Relaxed structures from a DFT study of the etch step (*O)2Si(OH)2 + HF(g) + NH3(g) → (*O)2SiF(OH) + H2O(g) + NH3(g) (HF replacing OH, with NH3 as the proton's relay) on α-quartz SiO2(0001) with 9.7 geminal silanols per nm²

They can include metastable forms and reference structures, such as a clean host or a free molecule. Learned potentials proposed many of the starting structures, and made any amorphous part.

A slab (FH32NO84Si35), relaxed in r2SCAN+rVV10 with the first 56 atoms held:
153
Lattice="12.8783 0 0 -6.4392 11.153 0 0 0 27.5" pbc="T T F"
O 4.898 0.035 6
H 0.004 0.703 6.009
O 0.299 1.628 6
H 8.283 2.296 6.009
O 8.578 3.221 6
H 3.683 3.89 6.009
O 3.978 4.815 6
H -0.916 5.483 6.009
O -0.621 6.408 6
H 7.363 7.076 6.009
O 7.658 8.001 6
H 2.764 8.669 6.009
O 3.058 9.595 6
H -1.836 10.263 6.009
H 6.634 0.006 6.192
H 2.035 1.599 6.192
H 10.314 3.192 6.192
H 5.714 4.786 6.192
H 1.115 6.379 6.192
H -3.484 7.972 6.192
H 4.794 9.565 6.192
O 7.541 0.274 6.441
O 2.942 1.867 6.441
O -1.658 3.46 6.441
O 6.621 5.053 6.441
O 2.022 6.647 6.441
O -2.578 8.24 6.441
O 5.701 9.833 6.441
Si 4.106 0.968 7.098
Si -0.493 2.562 7.098
Si 7.786 4.155 7.098
Si 3.187 5.748 7.098
Si -1.413 7.341 7.098
Si 6.866 8.935 7.098
Si 2.267 10.528 7.098
O 9.677 0.513 7.697
O 5.077 2.107 7.697
O 0.478 3.7 7.697
O 8.757 5.293 7.697
O 4.157 6.887 7.697
O -0.442 8.48 7.697
O -5.042 10.073 7.697
O -0.869 1.538 8.291
O 7.41 3.131 8.291
O 2.81 4.724 8.291
O -1.789 6.317 8.291
O 6.49 7.911 8.291
O 1.891 9.504 8.291
O -2.709 11.097 8.291
Si 10.744 0.739 8.89
Si 6.144 2.333 8.89
Si 1.545 3.926 8.89
Si -3.054 5.519 8.89
Si 5.225 7.113 8.89
Si 0.625 8.706 8.89
Si -3.974 10.299 8.89
O 6.609 0.914 9.49
O 2.025 2.51 9.488
O 10.321 4.098 9.463
O 5.696 5.695 9.493
O 1.101 7.293 9.499
O -3.505 8.877 9.483
O 4.767 10.469 9.481
O 10.058 1.569 10.089
O 5.464 3.167 10.095
O 0.867 4.762 10.092
O 9.147 6.347 10.097
O 4.539 7.944 10.093
O -0.06 9.551 10.093
O -4.644 11.14 10.098
Si 1.758 1.482 10.706
Si 10.017 3.07 10.67
Si 5.414 4.66 10.703
Si 0.829 6.251 10.706
Si -3.777 7.843 10.694
Si 4.496 9.438 10.693
Si -0.093 11.043 10.711
O 8.549 3.305 11.29
O 4.919 0.123 11.433
O 0.301 1.701 11.373
O 3.958 4.862 11.367
O -0.635 6.453 11.362
O 7.642 8.041 11.357
O 3.049 9.637 11.383
O 7.505 0.128 11.814
O 2.895 1.721 11.831
O -1.748 3.286 11.818
O 6.544 4.889 11.839
O 1.963 6.478 11.838
O -2.637 8.081 11.817
O 5.643 9.682 11.804
Si 7.867 4.2 12.448
Si 4.186 1.062 12.536
Si -0.428 2.638 12.472
Si 3.254 5.775 12.505
Si -1.338 7.388 12.474
Si 6.935 8.987 12.46
Si 2.349 10.587 12.489
O 9.87 0.514 12.998
O 0.59 3.781 12.964
O 8.931 5.3 12.96
O 4.332 6.859 13.023
O -0.256 8.474 12.976
O -4.862 10.08 12.95
O 5.224 2.156 13.095
O 7.488 3.301 13.728
O 3.702 0.203 13.824
O -0.849 1.792 13.789
O 2.798 4.923 13.796
O -1.794 6.564 13.788
O 6.487 8.176 13.78
O 1.878 9.771 13.804
Si 10.789 0.879 14.282
Si 6.217 2.5 14.337
Si 1.511 4.069 14.275
Si -3.052 5.66 14.262
Si 5.261 7.247 14.293
Si 0.643 8.839 14.275
Si -3.968 10.407 14.255
O 2.105 2.754 14.976
O -2.323 4.417 14.995
O 6.043 6.039 15.02
O 1.39 7.611 15.009
O -3.196 9.163 14.955
O 5.101 10.778 14.985
H 6.477 0.327 15.137
O 6.887 1.208 15.054
H 1.634 1.92 15.115
H -3.598 8.283 15.13
H -1.286 9.507 15.142
H 10.154 3.545 15.176
H 5.697 5.132 15.217
H 7.941 6.385 15.248
H 0.995 6.726 15.174
H 4.691 9.907 15.165
O 1.507 0.043 15.324
H 8.917 1.556 15.31
O 9.869 1.759 15.308
H -0.327 4.834 15.291
O 0.626 5.03 15.269
O 8.9 6.576 15.254
H 3.387 7.964 15.293
O 4.34 8.164 15.292
O -0.339 9.712 15.264
H -5.89 11.002 15.267
O 5.49 3.502 15.376
H 5.064 3.156 16.209
H 2.826 0.217 16.998
H -2.064 10.831 17.055
N 3.709 0.303 17.498
H 4.167 1.629 17.508
F 4.519 2.618 17.537
H -2.874 11.121 18.443

A slab (FH32NO84Si35), relaxed in r2SCAN+rVV10 with the first 56 atoms held:
153
Lattice="12.8783 0 0 -6.4392 11.153 0 0 0 27.5" pbc="T T F"
O 4.898 0.035 6
H 0.004 0.703 6.009
O 0.299 1.628 6
H 8.283 2.296 6.009
O 8.578 3.221 6
H 3.683 3.89 6.009
O 3.978 4.815 6
H -0.916 5.483 6.009
O -0.621 6.408 6
H 7.363 7.076 6.009
O 7.658 8.001 6
H 2.764 8.669 6.009
O 3.058 9.595 6
H -1.836 10.263 6.009
H 6.634 0.006 6.192
H 2.035 1.599 6.192
H 10.314 3.192 6.192
H 5.714 4.786 6.192
H 1.115 6.379 6.192
H -3.484 7.972 6.192
H 4.794 9.565 6.192
O 7.541 0.274 6.441
O 2.942 1.867 6.441
O -1.658 3.46 6.441
O 6.621 5.053 6.441
O 2.022 6.647 6.441
O -2.578 8.24 6.441
O 5.701 9.833 6.441
Si 4.106 0.968 7.098
Si -0.493 2.562 7.098
Si 7.786 4.155 7.098
Si 3.187 5.748 7.098
Si -1.413 7.341 7.098
Si 6.866 8.935 7.098
Si 2.267 10.528 7.098
O 9.677 0.513 7.697
O 5.077 2.107 7.697
O 0.478 3.7 7.697
O 8.757 5.293 7.697
O 4.157 6.887 7.697
O -0.442 8.48 7.697
O -5.042 10.073 7.697
O -0.869 1.538 8.291
O 7.41 3.131 8.291
O 2.81 4.724 8.291
O -1.789 6.317 8.291
O 6.49 7.911 8.291
O 1.891 9.504 8.291
O -2.709 11.097 8.291
Si 10.744 0.739 8.89
Si 6.144 2.333 8.89
Si 1.545 3.926 8.89
Si -3.054 5.519 8.89
Si 5.225 7.113 8.89
Si 0.625 8.706 8.89
Si -3.974 10.299 8.89
O 6.607 0.912 9.487
O 2.028 2.513 9.494
O 10.318 4.098 9.464
O 5.69 5.69 9.483
O 1.1 7.292 9.498
O -3.507 8.877 9.486
O 4.777 10.472 9.485
O 10.056 1.57 10.088
O 5.467 3.165 10.098
O 0.859 4.764 10.089
O 9.151 6.347 10.099
O 4.541 7.944 10.093
O -0.062 9.548 10.093
O -4.639 11.142 10.1
Si 1.765 1.483 10.711
Si 10.019 3.07 10.672
Si 5.412 4.66 10.697
Si 0.825 6.253 10.706
Si -3.776 7.843 10.697
Si 4.497 9.437 10.693
Si -0.095 11.041 10.709
O 8.554 3.307 11.301
O 4.915 0.117 11.426
O 0.307 1.696 11.378
O 3.957 4.856 11.367
O -0.631 6.469 11.376
O 7.639 8.031 11.357
O 3.046 9.642 11.368
O 7.502 0.127 11.81
O 2.902 1.721 11.838
O -1.74 3.288 11.814
O 6.548 4.907 11.821
O 1.961 6.474 11.835
O -2.64 8.087 11.824
O 5.638 9.665 11.816
Si 7.868 4.225 12.439
Si 4.19 1.047 12.54
Si -0.425 2.634 12.473
Si 3.25 5.77 12.501
Si -1.337 7.407 12.487
Si 6.93 8.966 12.467
Si 2.349 10.587 12.481
O 8.937 5.324 12.943
O 9.871 0.52 12.977
O 0.6 3.77 12.971
O 4.326 6.857 13.014
O -0.271 8.5 13.003
O -4.867 10.054 12.963
O 5.239 2.133 13.102
O 7.474 3.359 13.736
O 3.695 0.179 13.815
O -0.855 1.793 13.789
O 2.801 4.923 13.799
O -1.797 6.579 13.8
O 6.487 8.143 13.785
O 1.903 9.756 13.791
Si 10.776 0.884 14.269
Si 6.261 2.467 14.323
Si 1.515 4.069 14.282
Si -3.053 5.666 14.255
Si 5.246 7.233 14.292
Si 0.662 8.844 14.287
Si -3.992 10.422 14.271
O 7.043 1.18 14.926
O 2.111 2.776 15.018
O -2.332 4.416 14.982
O 6.009 6.008 15.021
O 1.424 7.596 14.978
O -3.275 9.188 15.047
O 5.087 10.78 14.973
H 1.677 1.915 15.122
H -3.658 8.287 15.131
H 10.144 3.542 15.155
H 5.639 5.128 15.249
H 7.933 6.363 15.243
H 1.014 6.723 15.162
H -1.216 9.58 15.241
H 4.677 9.909 15.151
H -5.942 11.064 15.177
O 1.453 0.104 15.279
H 6.574 0.407 15.288
H 8.896 1.554 15.27
O 9.851 1.76 15.291
H -0.331 4.845 15.276
O 0.623 5.035 15.268
O 8.888 6.569 15.252
H 3.372 7.961 15.271
O 4.329 8.148 15.293
O -0.258 9.703 15.332
O 5.511 3.39 15.434
H 4.985 2.864 16.067
F 4.777 1.298 16.807
H 4.073 0.64 17.207
H -4.218 11.099 17.319
H -3.088 9.932 17.362
N -3.308 10.862 17.702
H -3.363 10.836 18.712

A slab (FH32NO84Si35), relaxed in r2SCAN+rVV10 with the first 56 atoms held:
153
Lattice="12.8783 0 0 -6.4392 11.153 0 0 0 27.5" pbc="T T F"
O 4.898 0.035 6
H 0.004 0.703 6.009
O 0.299 1.628 6
H 8.283 2.296 6.009
O 8.578 3.221 6
H 3.683 3.89 6.009
O 3.978 4.815 6
H -0.916 5.483 6.009
O -0.621 6.408 6
H 7.363 7.076 6.009
O 7.658 8.001 6
H 2.764 8.669 6.009
O 3.058 9.595 6
H -1.836 10.263 6.009
H 6.634 0.006 6.192
H 2.035 1.599 6.192
H 10.314 3.192 6.192
H 5.714 4.786 6.192
H 1.115 6.379 6.192
H -3.484 7.972 6.192
H 4.794 9.565 6.192
O 7.541 0.274 6.441
O 2.942 1.867 6.441
O -1.658 3.46 6.441
O 6.621 5.053 6.441
O 2.022 6.647 6.441
O -2.578 8.24 6.441
O 5.701 9.833 6.441
Si 4.106 0.968 7.098
Si -0.493 2.562 7.098
Si 7.786 4.155 7.098
Si 3.187 5.748 7.098
Si -1.413 7.341 7.098
Si 6.866 8.935 7.098
Si 2.267 10.528 7.098
O 9.677 0.513 7.697
O 5.077 2.107 7.697
O 0.478 3.7 7.697
O 8.757 5.293 7.697
O 4.157 6.887 7.697
O -0.442 8.48 7.697
O -5.042 10.073 7.697
O -0.869 1.538 8.291
O 7.41 3.131 8.291
O 2.81 4.724 8.291
O -1.789 6.317 8.291
O 6.49 7.911 8.291
O 1.891 9.504 8.291
O -2.709 11.097 8.291
Si 10.744 0.739 8.89
Si 6.144 2.333 8.89
Si 1.545 3.926 8.89
Si -3.054 5.519 8.89
Si 5.225 7.113 8.89
Si 0.625 8.706 8.89
Si -3.974 10.299 8.89
O 6.603 0.909 9.488
O 2.022 2.516 9.506
O 10.29 4.096 9.482
O 5.699 5.694 9.485
O 1.09 7.284 9.482
O -3.49 8.886 9.494
O 4.8 10.469 9.459
O 10.072 1.567 10.099
O 5.464 3.165 10.094
O 0.857 4.77 10.092
O 9.162 6.362 10.101
O 4.53 7.942 10.085
O -0.053 9.536 10.099
O -4.66 11.138 10.088
Si 1.745 1.472 10.71
Si 10.025 3.064 10.697
Si 5.422 4.659 10.694
Si 0.826 6.263 10.705
Si -3.757 7.856 10.709
Si 4.489 9.442 10.665
Si -0.112 11.03 10.702
O 3.023 9.686 11.285
O 4.872 0.064 11.375
O 0.289 1.686 11.378
O 8.564 3.254 11.359
O 3.97 4.863 11.369
O -0.603 6.499 11.422
O 7.658 8.068 11.367
O 7.461 0.125 11.829
O 2.878 1.682 11.846
O -1.713 3.313 11.817
O 6.564 4.889 11.815
O 1.986 6.506 11.804
O -2.626 8.097 11.844
O 5.603 9.655 11.814
Si 2.345 10.593 12.438
Si 4.164 0.971 12.514
Si -0.417 2.628 12.488
Si 7.855 4.188 12.471
Si 3.273 5.815 12.475
Si -1.325 7.432 12.535
Si 6.919 8.999 12.463
O 9.852 0.539 12.943
O 5.238 2.05 13.04
O 0.656 3.715 13
O 8.937 5.276 12.969
O 4.357 6.898 12.974
O -4.936 10.14 12.954
O -0.284 8.524 13.096
O 1.964 9.71 13.726
O 3.7 0.109 13.803
O -0.885 1.8 13.795
O 7.403 3.359 13.781
O 2.819 4.997 13.79
O -1.818 6.576 13.819
O 6.508 8.159 13.784
Si 10.739 0.887 14.254
Si 6.171 2.445 14.304
Si 1.579 4.085 14.285
Si -3.043 5.626 14.268
Si 5.262 7.249 14.271
Si 0.728 8.856 14.331
Si -4.069 10.475 14.281
O 6.938 1.23 15.041
O 2.334 2.85 15.001
O -2.294 4.389 14.991
O 6.014 5.994 14.972
O 1.472 7.568 14.975
H -3.887 8.272 14.992
O 5.037 10.79 14.97
O 1.493 0.342 15.219
H 6.589 0.332 15.25
H 1.916 1.974 15.161
H 10.18 3.512 15.16
H 5.604 5.123 15.156
H 7.902 6.26 15.216
H 1.037 6.725 15.208
O -3.626 9.195 15.15
H 4.635 9.919 15.155
H 0.541 0.14 15.256
H 8.851 1.579 15.258
O 9.807 1.778 15.261
H 4.298 3.188 15.283
O 5.255 3.372 15.297
H -0.301 4.784 15.284
O 0.653 4.973 15.299
O 8.856 6.466 15.287
H 3.386 7.925 15.285
O 4.341 8.129 15.294
O -0.022 9.792 15.416
H -0.339 9.35 16.254
H -3.363 7.192 17.279
H -3.569 8.8 17.291
F -0.717 8.513 17.479
H -1.763 8.284 17.621
N -3.084 8.041 17.763
H -3.387 7.988 18.727

A slab (FH27O83Si35), relaxed in r2SCAN+rVV10 with the first 56 atoms held:
146
Lattice="12.8783 0 0 -6.4392 11.153 0 0 0 27.5" pbc="T T F"
O 4.898 0.035 6
H 0.004 0.703 6.009
O 0.299 1.628 6
H 8.283 2.296 6.009
O 8.578 3.221 6
H 3.683 3.89 6.009
O 3.978 4.815 6
H -0.916 5.483 6.009
O -0.621 6.408 6
H 7.363 7.076 6.009
O 7.658 8.001 6
H 2.764 8.669 6.009
O 3.058 9.595 6
H -1.836 10.263 6.009
H 6.634 0.006 6.192
H 2.035 1.599 6.192
H 10.314 3.192 6.192
H 5.714 4.786 6.192
H 1.115 6.379 6.192
H -3.484 7.972 6.192
H 4.794 9.565 6.192
O 7.541 0.274 6.441
O 2.942 1.867 6.441
O -1.658 3.46 6.441
O 6.621 5.053 6.441
O 2.022 6.647 6.441
O -2.578 8.24 6.441
O 5.701 9.833 6.441
Si 4.106 0.968 7.098
Si -0.493 2.562 7.098
Si 7.786 4.155 7.098
Si 3.187 5.748 7.098
Si -1.413 7.341 7.098
Si 6.866 8.935 7.098
Si 2.267 10.528 7.098
O 9.677 0.513 7.697
O 5.077 2.107 7.697
O 0.478 3.7 7.697
O 8.757 5.293 7.697
O 4.157 6.887 7.697
O -0.442 8.48 7.697
O -5.042 10.073 7.697
O -0.869 1.538 8.291
O 7.41 3.131 8.291
O 2.81 4.724 8.291
O -1.789 6.317 8.291
O 6.49 7.911 8.291
O 1.891 9.504 8.291
O -2.709 11.097 8.291
Si 10.744 0.739 8.89
Si 6.144 2.333 8.89
Si 1.545 3.926 8.89
Si -3.054 5.519 8.89
Si 5.225 7.113 8.89
Si 0.625 8.706 8.89
Si -3.974 10.299 8.89
O 6.633 0.911 9.467
O 2.019 2.508 9.491
O 10.295 4.104 9.497
O 5.692 5.69 9.485
O 1.102 7.287 9.484
O -3.504 8.881 9.488
O 4.786 10.477 9.488
O 10.054 1.574 10.087
O 5.466 3.161 10.098
O 0.863 4.76 10.092
O 9.14 6.364 10.093
O 4.554 7.953 10.098
O -0.063 9.537 10.089
O -4.654 11.133 10.097
Si 1.733 1.474 10.699
Si 10.011 3.063 10.701
Si 5.42 4.658 10.697
Si 0.825 6.254 10.694
Si -3.774 7.855 10.707
Si 4.512 9.448 10.704
Si -0.099 11.036 10.676
O 4.875 0.116 11.312
O 0.274 1.679 11.358
O 8.551 3.272 11.36
O 3.961 4.854 11.362
O -0.629 6.464 11.364
O 7.671 8.09 11.413
O 3.055 9.664 11.367
O 7.458 0.105 11.818
O 2.86 1.7 11.84
O -1.737 3.283 11.835
O 6.557 4.898 11.821
O 1.963 6.484 11.819
O -2.624 8.093 11.821
O 5.649 9.687 11.831
Si 4.185 1.024 12.454
Si -0.439 2.59 12.49
Si 7.854 4.207 12.481
Si 3.259 5.792 12.478
Si -1.329 7.401 12.481
Si 6.931 9.007 12.527
Si 2.336 10.602 12.473
O 9.806 0.581 12.965
O 5.24 2.121 12.979
O 0.624 3.697 12.992
O 8.935 5.293 12.984
O 4.335 6.873 12.988
O -0.259 8.492 12.99
O -4.902 10.111 13.085
O 3.794 0.13 13.745
O -0.865 1.735 13.79
O 7.404 3.374 13.79
O 2.8 4.951 13.783
O -1.778 6.559 13.785
O 6.471 8.149 13.811
O 1.907 9.755 13.784
Si 10.731 0.867 14.275
Si 6.158 2.464 14.272
Si 1.539 4.07 14.272
Si -3.023 5.647 14.271
Si 5.235 7.226 14.294
Si 0.669 8.842 14.274
Si -3.862 10.379 14.285
O 6.897 1.21 14.974
O 2.284 2.814 14.987
O -2.28 4.405 14.988
O 6.006 5.977 14.979
O 1.411 7.579 14.966
O -3.151 9.115 14.977
O 4.91 10.722 14.97
H 6.493 0.343 15.174
H 10.202 3.523 15.16
H 5.594 5.118 15.192
H 0.984 6.724 15.174
H -3.57 8.245 15.162
H 4.484 9.869 15.161
H 8.893 1.63 15.295
O 9.844 1.828 15.268
H 1.811 2.035 15.303
H 4.284 3.164 15.284
O 5.238 3.352 15.293
H -0.335 4.775 15.274
O 0.622 4.961 15.29
H 7.98 6.363 15.276
O 8.935 6.553 15.28
H 3.327 7.859 15.278
O 4.28 8.064 15.316
H -1.194 9.501 15.316
O -0.247 9.721 15.306
F 1.811 0.083 15.385
